Relaxed crystal structures

RbIn5S8 (C2/m), relaxed in r2SCANh:
{"group": "C2/m", "cell": {"a": 19.072, "b": 3.877, "c": 9.332, "beta": 103.06}, "sites": [["Rb", "2a", 0, 0, 0], ["In", "2d", 0, 0.5, 0.5], ["In", "4i", 0.1479, 0, 0.4208], ["In", "4i", 0.2115, 0, 0.8387], ["S", "4i", 0.084, 0, 0.6302], ["S", "4i", 0.2628, 0, 0.346], ["S", "4i", 0.3344, 0, 0.0218], ["S", "4i", 0.4268, 0, 0.7053]]}

NaInS2 (R-3m), relaxed in r2SCANh:
{"group": "R-3m", "cell": {"a": 3.81, "c": 19.885}, "sites": [["Na", "3a", 0, 0, 0], ["In", "3b", 0, 0, 0.5], ["S", "6c", 0, 0, 0.2399]]}

ZnIn2S4 (Fd-3m), relaxed in r2SCANh:
{"group": "Fd-3m", "origin": 2, "cell": {"a": 10.621}, "sites": [["Zn", "8a", 0.125, 0.125, 0.125], ["In", "16d", 0.5, 0.5, 0.5], ["S", "32e", 0.2543, 0.2543, 0.2543]]}

CuInS2 (I-42d), relaxed in r2SCANh:
{"group": "I-42d", "cell": {"a": 5.517, "c": 11.137}, "sites": [["Cu", "4a", 0, 0, 0], ["In", "4b", 0, 0, 0.5], ["S", "8d", 0.2251, 0.25, 0.125]]}

BeIn2S4 (Fd-3m), relaxed in r2SCANh:
{"group": "Fd-3m", "origin": 2, "cell": {"a": 10.338}, "sites": [["Be", "8a", 0.125, 0.125, 0.125], ["In", "16d", 0.5, 0.5, 0.5], ["S", "32e", 0.2481, 0.2481, 0.2481]]}

Na3In2RhS6 (C2/m), relaxed in r2SCANh:
{"group": "C2/m", "cell": {"a": 6.483, "b": 11.206, "c": 6.88, "beta": 108.46}, "sites": [["Rh", "2a", 0, 0, 0], ["In", "4g", 0, 0.3339, 0], ["Na", "2d", 0, 0.5, 0.5], ["Na", "4h", 0, 0.1686, 0.5], ["S", "4i", 0.7622, 0, 0.2079], ["S", "8j", 0.2235, 0.1542, 0.2094]]}

NaRhS2 (R-3m), relaxed in r2SCANh:
{"group": "R-3m", "cell": {"a": 3.596, "c": 18.789}, "sites": [["Na", "3a", 0, 0, 0], ["Rh", "3b", 0, 0, 0.5], ["S", "6c", 0, 0, 0.2304]]}

InRhS3 (R-3), relaxed in r2SCANh:
{"group": "R-3", "cell": {"a": 6.257, "c": 16.863}, "sites": [["In", "6c", 0, 0, 0.3678], ["Rh", "6c", 0, 0, 0.1581], ["S", "18f", 0.3106, 0.0312, 0.2452]]}

In2AlRhS6 (R3), relaxed in r2SCANh:
{"group": "R3", "cell": {"a": 6.262, "c": 17.021}, "sites": [["In", "3a", 0, 0, 0.364], ["In", "3a", 0, 0, 0.6348], ["Rh", "3a", 0, 0, 0.1571], ["Al", "3a", 0, 0, 0.8408], ["S", "9b", 0.3092, 0.0265, 0.2443], ["S", "9b", 0.6837, 0.9697, 0.7535]]}

In2AlRhS6 (R3), relaxed in r2SCANh:
{"group": "R3", "cell": {"a": 6.301, "c": 16.687}, "sites": [["Rh", "3a", 0, 0, 0], ["Al", "3a", 0, 0, 0.5074], ["In", "3a", 0, 0, 0.2973], ["In", "3a", 0, 0, 0.7907], ["S", "9b", 0.0511, 0.3459, 0.0738], ["S", "9b", 0.6429, 0.9495, 0.5739]]}

InAlS3 (R-3), relaxed in r2SCANh:
{"group": "R-3", "cell": {"a": 6.286, "c": 17.114}, "sites": [["In", "6c", 0, 0, 0.3608], ["Al", "6c", 0, 0, 0.1561], ["S", "18f", 0.3134, 0.0233, 0.2455]]}

In2AlIrS6 (R3), relaxed in r2SCANh:
{"group": "R3", "cell": {"a": 6.267, "c": 17.036}, "sites": [["In", "3a", 0, 0, 0.365], ["In", "3a", 0, 0, 0.6336], ["Ir", "3a", 0, 0, 0.1567], ["Al", "3a", 0, 0, 0.8408], ["S", "9b", 0.3081, 0.0272, 0.2442], ["S", "9b", 0.6831, 0.9684, 0.7535]]}

BeIn2S4 (Pnma), relaxed in r2SCANh:
{"group": "Pnma", "cell": {"a": 12.803, "b": 7.455, "c": 5.955}, "sites": [["In", "4a", 0, 0, 0], ["In", "4c", 0.2327, 0.25, 0.5067], ["Be", "4c", 0.4107, 0.25, 0.0815], ["S", "4c", 0.4087, 0.25, 0.7334], ["S", "4c", 0.5632, 0.25, 0.2296], ["S", "8d", 0.3362, 0.0252, 0.2385]]}

Be4In5Al3S16 (P-1), relaxed in r2SCANh:
{"group": "P-1", "cell": {"a": 12.607, "b": 7.238, "c": 5.811, "alpha": 89.73, "beta": 90.5, "gamma": 90.41}, "sites": [["In", "1a", 0, 0, 0], ["Al", "1c", 0, 0.5, 0], ["Al", "1f", 0.5, 0, 0.5], ["Al", "1h", 0.5, 0.5, 0.5], ["In", "2i", 0.2368, 0.2516, 0.5082], ["In", "2i", 0.2702, 0.7477, 0.0064], ["Be", "2i", 0.4202, 0.2492, 0.0855], ["Be", "2i", 0.0858, 0.7382, 0.584], ["S", "2i", 0.4213, 0.2493, 0.7261], ["S", "2i", 0.0877, 0.7342, 0.2297], ["S", "2i", 0.567, 0.2513, 0.2651], ["S", "2i", 0.9344, 0.7359, 0.744], ["S", "2i", 0.3461, 0.0192, 0.2472], ["S", "2i", 0.3472, 0.4792, 0.2485], ["S", "2i", 0.164, 0.9723, 0.7338], ["S", "2i", 0.1574, 0.5117, 0.7574]]}

Be4In5Ir3S16 (P-1), relaxed in r2SCANh:
{"group": "P-1", "cell": {"a": 12.554, "b": 7.307, "c": 5.74, "alpha": 90.19, "beta": 90.36, "gamma": 90.19}, "sites": [["In", "1a", 0, 0, 0], ["Ir", "1c", 0, 0.5, 0], ["Ir", "1f", 0.5, 0, 0.5], ["Ir", "1h", 0.5, 0.5, 0.5], ["In", "2i", 0.2345, 0.2535, 0.499], ["In", "2i", 0.2729, 0.749, 0.0021], ["Be", "2i", 0.42, 0.2495, 0.0698], ["Be", "2i", 0.0875, 0.7397, 0.578], ["S", "2i", 0.4217, 0.2505, 0.7056], ["S", "2i", 0.0877, 0.7315, 0.2206], ["S", "2i", 0.5618, 0.2504, 0.2692], ["S", "2i", 0.9372, 0.7324, 0.7483], ["S", "2i", 0.351, 0.0204, 0.2385], ["S", "2i", 0.3509, 0.4793, 0.2431], ["S", "2i", 0.165, 0.9735, 0.7228], ["S", "2i", 0.1549, 0.5144, 0.7596]]}

Be4In5Ir3S16 (P-1), relaxed in HSE06:
{"group": "P-1", "cell": {"a": 12.561, "b": 7.309, "c": 5.731, "alpha": 90.18, "beta": 90.37, "gamma": 90.2}, "sites": [["In", "1a", 0, 0, 0], ["Ir", "1c", 0, 0.5, 0], ["Ir", "1f", 0.5, 0, 0.5], ["Ir", "1h", 0.5, 0.5, 0.5], ["In", "2i", 0.2342, 0.2537, 0.4992], ["In", "2i", 0.2735, 0.749, 0.0021], ["Be", "2i", 0.42, 0.2493, 0.0692], ["Be", "2i", 0.0876, 0.7398, 0.5774], ["S", "2i", 0.4218, 0.2504, 0.7045], ["S", "2i", 0.0878, 0.7311, 0.2196], ["S", "2i", 0.561, 0.2503, 0.2695], ["S", "2i", 0.9379, 0.732, 0.748], ["S", "2i", 0.3513, 0.021, 0.2388], ["S", "2i", 0.3513, 0.4784, 0.2431], ["S", "2i", 0.1649, 0.9727, 0.7225], ["S", "2i", 0.1545, 0.5154, 0.7598]]}

Be4In5Ir3S16 (P21/c), relaxed in r2SCANh:
{"group": "P2_1/n", "cell": {"a": 14.635, "b": 5.735, "c": 12.551, "beta": 90.21}, "sites": [["In", "2a", 0, 0, 0], ["Ir", "2b", 0.5, 0, 0], ["Ir", "4e", 0.2534, -0.0027, -0.0005], ["In", "4e", 0.1267, 0.498, 0.2333], ["In", "4e", 0.3743, 0.4975, 0.7717], ["Be", "4e", 0.1307, 0.4214, 0.9143], ["Be", "4e", 0.3757, 0.5698, 0.0817], ["S", "4e", 0.1358, 0.7796, 0.9135], ["S", "4e", 0.1351, 0.2461, 0.0638], ["S", "4e", 0.3759, 0.2056, 0.0797], ["S", "4e", 0.3758, 0.7644, 0.9388], ["S", "4e", 0.0139, 0.2791, 0.836], ["S", "4e", 0.2433, 0.2423, 0.8473], ["S", "4e", 0.261, 0.7452, 0.1514], ["S", "4e", 0.4907, 0.7389, 0.1492]]}

Be4In5Ir3S16 (R-3m), relaxed in r2SCANh:
{"group": "R-3m", "cell": {"a": 7.14, "c": 34.859}, "sites": [["Ir", "9e", 0.5, 0, 0], ["In", "9d", 0.5, 0, 0.5], ["In", "6c", 0, 0, 0.2513], ["Be", "6c", 0, 0, 0.055], ["Be", "6c", 0, 0, 0.4338], ["S", "6c", 0, 0, 0.1215], ["S", "6c", 0, 0, 0.3686], ["S", "18h", 0.8288, 0.1712, 0.0361], ["S", "18h", 0.1617, 0.8383, 0.4564]]}
